Relaxed structures from a DFT study of Pt3Zn (Pm-3m)

They can include metastable forms and reference structures, such as a clean host or a free molecule. Learned potentials proposed many of the starting structures, and made any amorphous part.

A crystal (Pt3Zn), relaxed in rev-vdW-DF2:
{"group": "Pm-3m", "cell": {"a": 3.912}, "sites": [["Pt", "3c", 0, 0.5, 0.5], ["Zn", "1a", 0, 0, 0]]}
